Relaxed point defects in PCu3Se2S2 (Pmn21)

Each is one defect in a periodic cell, named by the atoms that it adds and removes. Nearby atoms may have rearranged, and its site needn't be the most stable one. Unless it was free, the lattice is the bulk crystal's, which may come from another functional.

One S vacancy (Cu24P8S15Se16, charge -2), loosely relaxed in r2SCAN+rVV10:
63
Lattice="7.3294 6.479 -6.2164 7.3294 -6.479 -6.2164 -7.3294 6.479 -6.2164" pbc="T T T"
Se 7.339 5.299 -16.426
Cu 5.426 4.285 -15.393
Cu 9.23 4.265 -15.396
Se 10.81 1.072 -13.365
Se 3.642 7.752 -13.352
Se 3.611 1.061 -13.327
Se 7.275 0.924 -13.196
S 2.11 4.326 -13.209
S 5.463 4.296 -13.161
S 9.203 4.389 -13.164
S 1.759 10.755 -13.155
P 7.299 5.166 -12.545
Cu 3.764 5.562 -12.474
P 0.091 11.822 -12.463
Cu 5.45 2.198 -12.345
Cu 1.827 2.292 -12.328
Cu 9.035 2.303 -12.327
Cu 1.676 8.616 -12.307
Se -0.06 5.366 -10.341
Se 7.365 5.367 -10.26
Se 7.313 -1.192 -10.241
Se 3.652 -0.87 -10.189
Se 10.974 -0.886 -10.164
S 1.858 2.124 -10.077
S -1.987 2.187 -10.114
S 5.342 2.174 -10.108
S 9.243 2.203 -10.077
Se 3.849 5.579 -10.098
S 1.92 8.651 -10.072
Cu 1.96 4.284 -10.032
S -1.97 8.666 -10.02
Cu -0.092 1.071 -9.4
Cu 7.311 1.067 -9.446
P 3.624 1.193 -9.401
P 10.96 1.211 -9.387
Cu -0.026 7.557 -9.355
P 3.639 7.668 -9.388
Cu 5.406 -2.169 -9.164
Cu 9.168 -2.232 -9.203
Cu -1.765 4.221 -9.182
Cu 5.672 4.163 -9.156
Cu 9.187 4.285 -9.195
Se 3.707 1.506 -7.153
Se 7.322 0.762 -7.079
Se 7.269 -5.473 -6.969
Se -0.106 0.849 -7.024
S -1.68 4.289 -6.954
S 5.094 -2.093 -6.949
S 5.772 4.228 -6.933
P 7.225 -1.479 -6.444
Cu -3.607 5.286 -6.378
Cu 3.492 -0.686 -6.253
P 0.166 5.187 -6.322
Cu 5.298 -4.216 -6.161
Cu 4.285 5.652 -6.181
Cu -1.792 2.24 -6.054
Cu 5.743 2.113 -6.002
Cu 1.798 1.507 -5.908
Se 3.701 -0.9 -3.891
S -1.98 2.216 -3.825
S 1.93 2.161 -3.826
Cu -0.055 1.125 -3.145
P 3.652 1.164 -3.111

One Se vacancy (Cu24P8S16Se15, charge -2), loosely relaxed in r2SCAN+rVV10:
63
Lattice="7.3294 6.479 -6.2164 7.3294 -6.479 -6.2164 -7.3294 6.479 -6.2164" pbc="T T T"
Se 7.328 5.257 -16.561
Cu 5.554 4.206 -15.381
Cu 9.107 4.206 -15.382
Se 3.583 1.365 -13.317
Se 11.081 1.365 -13.315
Se 3.853 7.422 -13.341
Se 7.329 0.851 -13.194
S 2.052 10.745 -13.184
S 5.686 4.189 -13.146
S 8.974 4.186 -13.145
S 1.659 4.254 -13.136
Cu 3.685 5.139 -12.636
P 7.331 5.467 -12.601
Cu 1.496 2.094 -12.259
Cu 2.066 8.645 -12.34
Cu 5.555 2.106 -12.244
Cu 9.107 2.101 -12.247
Se 7.331 -1.123 -10.269
Se 7.328 5.254 -10.295
Cu 0.002 1.146 -10.245
Se 0 5.321 -10.186
Se 3.719 5.624 -10.227
Se 3.623 -0.93 -10.093
Se 11.038 -0.929 -10.092
S -1.954 8.633 -10.073
S 1.953 8.632 -10.074
S 5.368 2.144 -10.018
S 9.289 2.143 -10.02
S -1.965 2.244 -10.037
S 1.967 2.244 -10.04
P 3.639 1.15 -9.365
P 11.02 1.151 -9.367
P 3.678 7.664 -9.355
Cu 7.329 1.083 -9.318
Cu 0 7.574 -9.345
Cu 5.533 -2.182 -9.167
Cu 9.131 -2.18 -9.164
Cu 5.443 4.256 -9.205
Cu 9.214 4.253 -9.206
Cu -1.956 4.361 -9.214
Cu 1.956 4.359 -9.213
Se 3.474 0.946 -7.124
S 5.275 4.266 -6.968
S -2.028 4.474 -6.996
S 2.025 4.475 -6.995
S 5.67 -2.224 -6.922
Se 7.329 1.014 -6.927
Cu 3.645 -1.338 -6.42
P 7.329 4.941 -6.436
P 0.001 5.146 -6.361
P 7.33 -1.129 -6.221
Cu -3.727 5.671 -6.232
Cu 3.725 5.672 -6.231
Cu 5.264 2.166 -6.123
Cu 5.843 -4.378 -6.038
Cu -2.428 2.621 -5.943
Cu 2.432 2.624 -5.941
Se 3.608 -0.855 -4.01
S -1.944 2.227 -3.847
S 1.943 2.229 -3.847
Cu 0 1.058 -3.399
P 3.651 1.186 -3.14
Se 0 0.661 -0.976

One Cu vacancy (Cu23P8S16Se16, charge -1), relaxed in r2SCAN+rVV10:
63
Lattice="7.3294 6.479 -6.2164 7.3294 -6.479 -6.2164 -7.3294 6.479 -6.2164" pbc="T T T"
Se 7.33 5.545 -16.457
Cu 5.594 4.291 -15.436
Cu 9.07 4.291 -15.438
Se 3.674 1.136 -13.364
Se 10.991 1.137 -13.363
Se 3.664 7.642 -13.355
Se 7.33 0.899 -13.25
S 1.722 4.289 -13.181
S 5.616 4.294 -13.176
S 9.044 4.295 -13.177
S 1.714 10.787 -13.178
P 7.331 5.341 -12.503
Cu 3.667 5.386 -12.54
Cu 1.842 2.21 -12.304
Cu 5.511 2.219 -12.313
Cu 9.151 2.218 -12.315
Cu 1.823 8.705 -12.319
Se 7.332 5.346 -10.253
Se 7.332 -1.155 -10.25
Se 0.003 5.308 -10.232
Se 3.668 -0.911 -10.123
Se 10.997 -0.911 -10.123
S -2.002 2.157 -10.067
S 2.003 2.159 -10.066
S 5.439 2.171 -10.062
S 9.226 2.172 -10.066
Se 3.652 5.569 -10.137
S -1.936 8.688 -10.073
S 1.938 8.688 -10.075
Cu 7.333 1.084 -9.41
P 3.684 1.207 -9.403
P 10.978 1.206 -9.401
Cu 0 7.576 -9.434
P 3.663 7.666 -9.394
Cu 5.486 -2.225 -9.213
Cu 9.178 -2.226 -9.212
Cu -1.847 4.225 -9.196
Cu 1.852 4.225 -9.19
Cu 5.494 4.268 -9.213
Cu 9.169 4.266 -9.213
Se 0.003 0.846 -7.2
Se 3.676 1.16 -7.141
Se 7.332 -5.55 -7.02
S 5.61 -2.189 -6.966
Se 7.33 0.896 -7.013
S -1.714 4.271 -6.955
S 5.62 4.308 -6.962
S 1.718 4.273 -6.95
P 7.331 -1.196 -6.265
Cu 3.664 -1.094 -6.323
P 0.002 5.286 -6.278
Cu -3.659 5.367 -6.305
Cu 3.664 5.368 -6.305
P 7.332 5.319 -6.225
Cu 5.493 -4.266 -6.087
Cu 1.739 2.148 -6.137
Cu -1.726 2.15 -6.13
Cu 5.51 2.229 -6.1
Se 3.681 -0.911 -3.92
S -1.938 2.172 -3.875
S 1.943 2.174 -3.881
Cu 0.003 1.098 -3.188
P 3.669 1.186 -3.179

One P vacancy (Cu24P7S16Se16, charge -5), loosely relaxed in r2SCAN+rVV10:
63
Lattice="7.3294 6.479 -6.2164 7.3294 -6.479 -6.2164 -7.3294 6.479 -6.2164" pbc="T T T"
Se 7.333 5.371 -16.489
Cu 5.509 4.229 -15.461
Cu 9.158 4.227 -15.458
Se 3.672 1.109 -13.361
Se 10.992 1.112 -13.364
Se 3.633 7.622 -13.369
Se 7.329 0.919 -13.234
S 1.779 4.328 -13.187
S 5.603 4.302 -13.2
S 9.057 4.301 -13.197
S 1.776 10.832 -13.226
Cu 3.66 5.295 -12.629
P 7.33 5.268 -12.521
Cu 1.683 8.754 -12.395
Cu 5.496 2.216 -12.332
Cu 9.164 2.214 -12.331
Cu 1.892 2.319 -12.328
Se -0.002 5.207 -10.404
Se 7.331 5.322 -10.257
Se 3.621 5.573 -10.185
Se 7.331 -1.116 -10.148
Se 3.685 -0.926 -10.126
Se 10.981 -0.921 -10.13
S 5.37 2.156 -10.088
S 9.285 2.159 -10.088
S -1.947 2.284 -10.065
S 1.941 2.285 -10.067
S -1.936 8.622 -10.103
S 1.932 8.621 -10.103
Cu -0.003 1.177 -9.489
P 3.621 1.187 -9.387
P 11.035 1.19 -9.385
Cu 0.016 7.317 -9.44
P 3.663 7.64 -9.404
Cu 5.429 4.266 -9.26
Cu 9.234 4.27 -9.257
Cu 7.332 1.201 -9.176
Cu 5.48 -2.322 -9.13
Cu 9.193 -2.318 -9.137
Cu -1.698 4.354 -9.111
Cu 1.697 4.353 -9.111
Se 3.701 1.146 -7.155
Se -0.001 0.891 -7.069
Se 7.335 -5.466 -6.96
S 5.548 -2.152 -6.965
S 5.553 4.355 -7.014
Se 7.328 0.864 -6.892
S -1.721 4.304 -6.892
S 1.719 4.303 -6.89
Cu 3.667 -1.18 -6.411
P 7.33 5.339 -6.348
Cu -3.66 5.385 -6.266
Cu 3.657 5.386 -6.271
Cu 5.652 2.28 -6.176
P 0.001 5.322 -6.16
Cu 5.451 -4.164 -6.112
Cu -1.834 2.183 -6.141
Cu 1.835 2.177 -6.145
Se 3.709 -0.902 -3.968
S -1.939 2.147 -3.895
S 1.936 2.148 -3.899
P 3.667 1.165 -3.186
Cu 0.001 1.095 -3.134

One P vacancy (Cu24P7S16Se16, charge -3), loosely relaxed in r2SCAN+rVV10:
63
Lattice="7.3294 6.479 -6.2164 7.3294 -6.479 -6.2164 -7.3294 6.479 -6.2164" pbc="T T T"
Se 7.33 5.4 -16.48
Cu 5.539 4.201 -15.469
Cu 9.12 4.199 -15.467
Se 3.65 1.148 -13.346
Se 11.01 1.147 -13.348
Se 3.525 7.7 -13.328
Se 7.329 0.908 -13.245
S 1.888 4.33 -13.209
S 5.605 4.322 -13.199
S 9.054 4.321 -13.197
S 1.725 10.819 -13.188
Cu 3.716 5.389 -12.601
P 7.33 5.302 -12.511
Cu 1.388 8.675 -12.525
Cu 5.508 2.219 -12.331
Cu 9.152 2.218 -12.331
Cu 1.857 2.342 -12.302
Se 0.003 5.102 -10.415
Se 7.329 -1.123 -10.163
Se 7.333 5.334 -10.248
Se 3.624 5.569 -10.16
Se 3.646 -0.914 -10.137
Se 11.012 -0.916 -10.135
S 5.407 2.166 -10.079
S 9.253 2.165 -10.079
S -1.909 8.59 -10.118
S 1.911 8.59 -10.12
S -1.979 2.287 -10.022
S 1.982 2.287 -10.022
Cu 0.001 1.206 -9.504
P 3.664 1.183 -9.379
P 10.997 1.182 -9.378
Cu 0.001 7.224 -9.444
P 3.647 7.652 -9.405
Cu 5.455 -2.262 -9.17
Cu 9.2 -2.262 -9.172
Cu 5.445 4.275 -9.233
Cu 9.223 4.275 -9.235
Cu 7.33 1.237 -9.148
Cu -1.725 4.388 -9.095
Cu 1.732 4.389 -9.092
Se 0 0.931 -7.075
Se 3.806 1.222 -7.111
Se 7.33 -5.476 -6.974
S 5.443 -2.15 -6.992
Se 7.332 0.468 -6.957
S 5.606 4.341 -6.972
S -1.72 4.293 -6.879
S 1.719 4.293 -6.876
Cu 3.614 -1.089 -6.385
Cu 5.947 2.197 -6.313
Cu -3.665 5.404 -6.307
Cu 3.666 5.404 -6.306
P 7.331 5.368 -6.308
P 0 5.305 -6.172
Cu 5.474 -4.139 -6.086
Cu -1.863 2.148 -6.139
Cu 1.864 2.146 -6.139
Se 3.712 -0.906 -3.943
S -1.953 2.159 -3.885
S 1.954 2.161 -3.886
Cu 0 1.111 -3.162
P 3.685 1.176 -3.186

One interstitial S atom (Cu24P8S17Se16, charge -2), loosely relaxed in r2SCAN+rVV10:
65
Lattice="7.3294 6.479 -6.2164 7.3294 -6.479 -6.2164 -7.3294 6.479 -6.2164" pbc="T T T"
Se 7.34 4.46 -16.503
Cu 6.708 6.697 -15.683
Cu 9.409 4.314 -15.341
Cu 5.326 4.455 -15.341
Se 3.52 1.197 -13.354
Se 11.165 1.254 -13.261
Se 3.648 7.655 -13.265
Se 7.309 0.919 -13.173
S 9.139 4.189 -13.159
S 5.544 4.222 -13.146
S 1.739 4.299 -13.12
S 1.736 10.81 -13.139
Cu 1.288 2.104 -13.033
P 7.36 5.158 -12.557
Cu 3.669 5.392 -12.491
P 0.024 5.329 -12.439
P 0.04 11.993 -12.447
Cu 5.432 2.149 -12.264
Cu 9.203 2.103 -12.259
Cu 1.86 8.768 -12.187
S 0.51 0.798 -11.327
Se 7.344 5.485 -10.3
Se 7.266 -1.204 -10.171
Se 3.61 -0.709 -10.172
Se 0.014 5.339 -10.18
Se 10.887 -0.85 -10.12
Se 3.802 5.603 -10.085
S -2.083 2.111 -10.049
S 5.585 2.189 -10
S 9.164 2.201 -10.004
S 2.311 2.534 -9.97
S 2.027 8.621 -9.937
S -1.952 8.667 -9.947
Cu 0.022 7.583 -9.355
Cu 7.371 1.009 -9.289
P 10.885 1.236 -9.311
P 3.771 1.373 -9.308
P 3.773 7.667 -9.328
Cu -1.809 4.174 -9.186
Cu 9.107 4.305 -9.166
Cu 9.141 -2.201 -9.131
Cu 5.271 -2.063 -9.097
Cu 5.638 4.261 -9.116
Cu 1.931 4.529 -9.046
Se 0.037 0.746 -7.278
Se 3.729 1.138 -7.061
S 5.681 -2.25 -6.885
Se 7.346 0.947 -6.912
S -1.707 4.288 -6.935
S 1.724 4.34 -6.858
S 5.593 4.309 -6.886
Cu -3.642 5.402 -6.375
Cu 3.74 -1.142 -6.332
Cu 3.692 5.453 -6.325
Cu 6.084 -4.417 -6.18
Cu -1.619 2.117 -6.171
Cu 1.708 2.153 -6.221
P -0.016 5.309 -6.204
Cu 5.5 2.272 -5.98
Cu 0.021 1.44 -4.167
S 2.099 2.294 -3.987
Se 3.679 -0.979 -3.907
S -2.03 2.384 -3.935
P 3.671 1.131 -3.173
Se -0.179 0.549 -1.788

One interstitial Se atom (Cu24P8S16Se17, charge -2), loosely relaxed in r2SCAN+rVV10:
65
Lattice="7.3294 6.479 -6.2164 7.3294 -6.479 -6.2164 -7.3294 6.479 -6.2164" pbc="T T T"
Se 7.33 4.44 -16.466
Cu 6.567 6.657 -15.678
Cu 9.427 4.292 -15.319
Cu 5.292 4.402 -15.325
Se 3.506 1.19 -13.38
Se 11.168 1.258 -13.253
Se 3.668 7.673 -13.257
Se 7.307 0.917 -13.176
Cu 1.276 2.153 -13.196
S 5.534 4.213 -13.127
S 9.142 4.18 -13.142
S 1.75 4.337 -13.128
S 1.714 10.797 -13.139
P 7.359 5.147 -12.554
Cu 3.684 5.411 -12.477
P 0.028 5.341 -12.437
P 0.025 11.97 -12.44
Cu 5.421 2.13 -12.275
Cu 9.201 2.092 -12.253
Cu 1.869 8.757 -12.175
Se 0.68 0.881 -11.237
Se 7.352 5.489 -10.312
Se 7.263 -1.214 -10.168
Se 3.597 -0.705 -10.174
Se 0.011 5.333 -10.174
Se 10.876 -0.862 -10.113
S -2.101 2.093 -10.077
Se 3.821 5.621 -10.074
S 5.599 2.179 -10.006
S 9.149 2.19 -9.999
S 2.372 2.601 -9.971
S -1.938 8.661 -9.956
S 2.027 8.615 -9.927
Cu 0.03 7.578 -9.357
Cu 7.366 0.992 -9.278
P 10.869 1.23 -9.305
P 3.792 1.372 -9.297
P 3.785 7.68 -9.32
Cu -1.81 4.148 -9.19
Cu 9.099 4.299 -9.166
Cu 9.133 -2.237 -9.138
Cu 5.263 -2.049 -9.099
Cu 5.66 4.256 -9.132
Cu 1.94 4.577 -9.024
Se 0.029 0.713 -7.307
Se 3.7 1.152 -7.052
S 5.683 -2.224 -6.89
Se 7.343 0.96 -6.903
S -1.713 4.284 -6.936
S 5.59 4.308 -6.894
S 1.716 4.346 -6.848
Cu -3.657 5.392 -6.388
Cu 3.737 -1.129 -6.33
Cu 3.689 5.453 -6.32
Cu 6.103 -4.38 -6.202
Cu -1.56 2.113 -6.164
Cu 1.638 2.153 -6.24
P -0.027 5.313 -6.201
Cu 5.492 2.269 -5.984
Cu 0.038 1.455 -4.117
S 2.127 2.28 -4.023
Se 3.68 -1.001 -3.911
S -2.025 2.394 -3.939
P 3.687 1.112 -3.192
Se -0.217 0.563 -1.78

One interstitial Cu atom (Cu25P8S16Se16, charge +1), relaxed in r2SCAN+rVV10:
65
Lattice="7.3294 6.479 -6.2164 7.3294 -6.479 -6.2164 -7.3294 6.479 -6.2164" pbc="T T T"
Se 7.315 5.353 -16.467
Cu 5.49 4.252 -15.429
Cu 9.161 4.325 -15.414
Se 3.678 1.138 -13.37
Se 3.681 7.636 -13.374
Se 7.349 0.91 -13.266
Se 11.015 1.147 -13.321
S 1.691 4.271 -13.209
S 5.585 4.303 -13.185
S 9.02 4.293 -13.187
S 1.717 10.782 -13.19
P 7.31 5.305 -12.493
Cu 3.636 5.394 -12.51
Cu 5.534 2.21 -12.353
Cu 1.834 2.208 -12.331
Cu 9.15 2.221 -12.322
Cu 1.826 8.718 -12.32
Cu 1.728 6.505 -11.188
Se 7.341 -1.134 -10.258
Se -0.13 5.22 -10.253
Se 3.645 -0.897 -10.158
Se 7.333 5.365 -10.249
Se 10.996 -0.919 -10.146
S 5.392 2.145 -10.115
S -1.942 2.189 -10.067
S 1.958 2.206 -10.09
S 9.287 2.189 -10.086
Se 3.761 5.578 -10.077
S -1.918 8.649 -10.079
S 1.997 8.694 -10.042
Cu 7.354 1.12 -9.453
Cu 0.016 1.123 -9.437
P 3.664 1.186 -9.392
P 11.002 1.172 -9.411
Cu 0.038 7.51 -9.447
P 3.756 7.706 -9.328
Cu 5.469 -2.178 -9.246
Cu 9.179 -2.213 -9.22
Cu 5.655 4.131 -9.174
Cu 1.845 4.314 -9.234
Cu 9.162 4.26 -9.213
Cu -2.067 4.241 -9.117
Se 7.315 0.896 -7.051
Se 3.672 1.147 -7.15
Se 7.333 -5.567 -7.025
S 5.557 -2.203 -7.014
Se 0.012 0.911 -7.04
S 1.721 4.297 -6.984
S 5.609 4.292 -6.96
S -1.718 4.289 -6.924
Cu 3.638 -1.107 -6.357
P 7.279 -1.22 -6.317
P 0.01 5.304 -6.282
P 7.326 5.305 -6.272
Cu -3.669 5.372 -6.33
Cu 3.662 5.361 -6.323
Cu 5.524 -4.251 -6.089
Cu -1.793 2.192 -6.096
Cu 1.831 2.221 -6.109
Cu 5.512 2.212 -6.106
Se 3.625 -0.894 -3.962
S -1.892 2.204 -3.851
S 1.971 2.197 -3.873
Cu 0.049 1.126 -3.192
P 3.681 1.187 -3.179

S in place of one Cu atom (Cu23P8S17Se16, charge +1), loosely relaxed in r2SCAN+rVV10:
64
Lattice="7.3294 6.479 -6.2164 7.3294 -6.479 -6.2164 -7.3294 6.479 -6.2164" pbc="T T T"
Se 7.324 5.512 -16.564
Cu 5.643 4.26 -15.462
Cu 9.01 4.262 -15.462
Se 3.688 1.141 -13.363
Se 10.97 1.141 -13.363
Se 3.687 7.58 -13.411
S 1.708 4.269 -13.189
S 5.604 4.293 -13.21
S 9.049 4.287 -13.209
S 1.746 10.736 -13.215
Cu 3.647 5.355 -12.547
Cu 1.786 2.132 -12.369
Cu 5.576 2.19 -12.356
Cu 9.081 2.182 -12.358
P 7.328 5.163 -12.415
Cu 1.864 8.652 -12.358
Se 7.33 -1.222 -10.278
Se -0.004 5.281 -10.262
S -2.166 2.272 -10.196
S 2.168 2.272 -10.194
Se 7.33 5.303 -10.193
Se 3.699 5.585 -10.167
Se 3.623 -0.922 -10.141
Se 11.032 -0.916 -10.143
S 5.485 2.157 -10.111
S 9.167 2.151 -10.113
S -1.931 8.675 -10.114
S 1.931 8.676 -10.112
P 3.742 1.192 -9.46
P 10.918 1.198 -9.459
Cu 0 7.56 -9.523
Cu 7.325 1.004 -9.433
P 3.636 7.664 -9.395
Cu -1.904 4.283 -9.255
Cu 1.902 4.286 -9.26
Cu 5.435 -2.182 -9.211
Cu 9.224 -2.178 -9.201
Cu 5.483 4.222 -9.224
Cu 9.177 4.216 -9.227
S -0.001 1.337 -8.554
Se 3.641 1.095 -7.197
Se -0.004 7.379 -7.123
S 5.616 -2.21 -6.981
Se 7.328 0.887 -7.033
S -1.736 4.348 -7.022
S 1.727 4.343 -7.026
S 5.578 4.261 -6.998
Se 0.001 1.011 -6.51
P 7.326 -1.203 -6.286
Cu 3.677 -1.131 -6.331
P 7.329 5.207 -6.314
P -0.002 5.301 -6.302
Cu -3.687 5.379 -6.301
Cu 3.675 5.377 -6.307
Cu 5.543 -4.342 -6.157
Cu 5.457 2.178 -6.145
Cu -2.027 2.372 -6.054
Cu 2.043 2.376 -6.05
Se 3.63 -0.891 -3.949
S -1.972 2.201 -3.827
S 1.967 2.205 -3.825
Cu -0.002 1.116 -3.227
P 3.691 1.189 -3.178
Se 0 0.868 -0.872

Se in place of one Cu atom (Cu23P8S16Se17, charge +1), loosely relaxed in r2SCAN+rVV10:
64
Lattice="7.3294 6.479 -6.2164 7.3294 -6.479 -6.2164 -7.3294 6.479 -6.2164" pbc="T T T"
Se 7.323 5.482 -16.575
Cu 5.638 4.249 -15.464
Cu 9.012 4.254 -15.464
Se 3.691 1.147 -13.358
Se 10.976 1.141 -13.372
Se 3.68 7.58 -13.406
S 1.707 4.256 -13.178
S 5.599 4.297 -13.215
S 9.04 4.281 -13.214
S 1.752 10.732 -13.218
Cu 3.639 5.352 -12.555
Cu 1.793 2.12 -12.351
Cu 5.575 2.197 -12.356
Cu 9.089 2.181 -12.367
P 7.323 5.155 -12.407
Cu 1.85 8.653 -12.355
Se 7.335 -1.217 -10.281
Se -0.014 5.274 -10.269
S -2.201 2.303 -10.197
S 2.161 2.271 -10.174
Se 7.33 5.286 -10.179
Se 3.701 5.588 -10.174
Se 3.622 -0.925 -10.132
Se 11.034 -0.916 -10.144
S 9.164 2.148 -10.123
S 5.483 2.153 -10.114
S -1.931 8.669 -10.113
S 1.926 8.669 -10.112
Cu -0.003 7.549 -9.522
Cu 7.324 1.006 -9.431
P 3.752 1.18 -9.447
P 10.897 1.184 -9.448
P 3.64 7.668 -9.401
Cu 1.907 4.307 -9.264
Cu 5.444 -2.195 -9.228
Cu 9.228 -2.163 -9.187
Cu 5.474 4.216 -9.227
Cu 9.181 4.207 -9.227
Cu -1.936 4.327 -9.244
Se -0.065 1.438 -8.606
Se 3.653 1.075 -7.193
Se -0.006 7.381 -7.118
S 5.614 -2.22 -6.994
Se 7.327 0.881 -7.037
S 5.575 4.254 -7.004
S -1.753 4.354 -7.008
S 1.728 4.364 -7.03
Se 0.074 0.985 -6.433
Cu 3.675 -1.161 -6.343
P 7.322 -1.211 -6.294
P 7.33 5.198 -6.326
P -0.012 5.307 -6.306
Cu -3.702 5.392 -6.29
Cu 3.681 5.378 -6.308
Cu 5.538 -4.345 -6.149
Cu 5.464 2.174 -6.142
Cu -1.963 2.331 -6.097
Cu 2.123 2.433 -6.036
Se 3.611 -0.877 -3.961
S -1.969 2.193 -3.845
S 1.978 2.225 -3.815
Cu 0.003 1.112 -3.227
P 3.688 1.193 -3.171
Se -0.001 0.862 -0.863

Cu in place of one P atom (Cu25P7S16Se16, charge -4), loosely relaxed in r2SCAN+rVV10:
64
Lattice="7.3294 6.479 -6.2164 7.3294 -6.479 -6.2164 -7.3294 6.479 -6.2164" pbc="T T T"
Se 7.329 5.363 -16.481
Cu 5.503 4.256 -15.441
Cu 9.156 4.254 -15.442
Se 3.691 1.11 -13.373
Se 10.971 1.107 -13.37
Se 3.646 7.603 -13.355
Se 7.329 0.925 -13.211
S 1.864 4.246 -13.229
S 5.622 4.292 -13.193
S 9.037 4.292 -13.193
S 1.785 10.854 -13.24
Cu 3.698 5.311 -12.592
P 7.33 5.276 -12.511
Cu 1.881 2.234 -12.323
Cu 5.496 2.22 -12.326
Cu 9.166 2.219 -12.328
Cu 1.794 8.793 -12.342
Se 7.333 5.313 -10.255
Se 7.328 -1.109 -10.171
Se -0.001 5.267 -10.192
Se 3.609 5.568 -10.184
Se 3.671 -0.915 -10.133
Se 10.983 -0.916 -10.129
S -1.942 2.237 -10.072
S 1.937 2.237 -10.072
S 5.347 2.174 -10.091
S 9.309 2.173 -10.093
S -1.947 8.653 -10.086
S 1.942 8.652 -10.09
Cu -0.003 1.154 -9.469
P 3.63 1.18 -9.38
P 11.026 1.179 -9.378
Cu 0.007 7.474 -9.419
P 3.663 7.641 -9.404
Cu 7.328 1.2 -9.31
Cu 5.425 4.279 -9.259
Cu 9.244 4.279 -9.264
Cu 5.473 -2.307 -9.208
Cu 9.18 -2.313 -9.209
Cu -1.776 4.269 -9.094
Cu 1.778 4.269 -9.099
Se -0.006 0.89 -7.067
Se 3.683 1.126 -7.141
Se 7.333 -5.484 -6.986
S 5.46 -2.234 -7.012
Se 7.322 1.104 -6.989
S 5.544 4.377 -7.022
S -1.742 4.294 -6.877
S 1.74 4.296 -6.878
Cu 3.629 -1.164 -6.373
Cu 7.326 -1.171 -6.367
P 7.331 5.33 -6.338
Cu -3.668 5.393 -6.276
Cu 3.664 5.389 -6.268
P 0.001 5.311 -6.184
Cu 5.456 -4.246 -6.106
Cu -1.82 2.178 -6.138
Cu 1.811 2.175 -6.148
Cu 5.528 2.319 -6.12
Se 3.726 -0.908 -3.967
S -1.94 2.132 -3.9
S 1.932 2.133 -3.909
Cu -0.001 1.082 -3.157
P 3.662 1.165 -3.191

Cu in place of one P atom (Cu25P7S16Se16, charge -2), loosely relaxed in r2SCAN+rVV10:
64
Lattice="7.3294 6.479 -6.2164 7.3294 -6.479 -6.2164 -7.3294 6.479 -6.2164" pbc="T T T"
Se 7.328 5.353 -16.481
Cu 5.496 4.267 -15.43
Cu 9.161 4.266 -15.43
Se 3.698 1.114 -13.373
Se 10.958 1.112 -13.374
Se 3.61 7.611 -13.341
Se 7.328 0.912 -13.203
S 1.796 4.219 -13.226
S 5.6 4.306 -13.182
S 9.056 4.307 -13.182
S 1.739 10.856 -13.228
Cu 3.642 5.306 -12.613
P 7.328 5.305 -12.506
Cu 1.878 2.21 -12.333
Cu 5.505 2.228 -12.322
Cu 9.153 2.228 -12.325
Cu 1.783 8.778 -12.336
Se 7.331 5.321 -10.254
Se 7.327 -1.121 -10.17
Se 0.002 5.29 -10.175
Se 3.589 5.559 -10.19
Se 3.67 -0.913 -10.144
Se 10.985 -0.915 -10.143
S -1.956 2.215 -10.073
S 1.954 2.217 -10.071
S 5.362 2.193 -10.083
S 9.298 2.193 -10.086
S -1.925 8.663 -10.078
S 1.924 8.663 -10.081
Cu -0.002 1.147 -9.484
P 3.657 1.18 -9.391
P 11.001 1.178 -9.39
Cu 0.004 7.487 -9.421
P 3.643 7.644 -9.407
Cu 7.33 1.205 -9.337
Cu 5.422 4.306 -9.26
Cu 9.242 4.306 -9.259
Cu 5.47 -2.278 -9.204
Cu 9.181 -2.281 -9.207
Cu -1.797 4.267 -9.117
Cu 1.802 4.27 -9.113
Se -0.002 0.914 -7.075
Se 3.717 1.133 -7.126
Se 7.328 -5.499 -6.993
S 5.532 -2.258 -7.007
Se 7.327 1.076 -7.019
S 5.587 4.379 -7.013
S -1.725 4.271 -6.88
S 1.72 4.27 -6.876
Cu 3.684 -1.172 -6.397
Cu 7.331 -1.136 -6.317
P 7.328 5.344 -6.316
Cu -3.659 5.384 -6.306
Cu 3.656 5.383 -6.305
P -0.002 5.297 -6.193
Cu 5.45 -4.27 -6.119
Cu -1.836 2.146 -6.123
Cu 1.833 2.143 -6.122
Cu 5.543 2.302 -6.118
Se 3.743 -0.919 -3.973
S -1.954 2.134 -3.882
S 1.952 2.133 -3.883
Cu -0.001 1.082 -3.17
P 3.687 1.166 -3.19
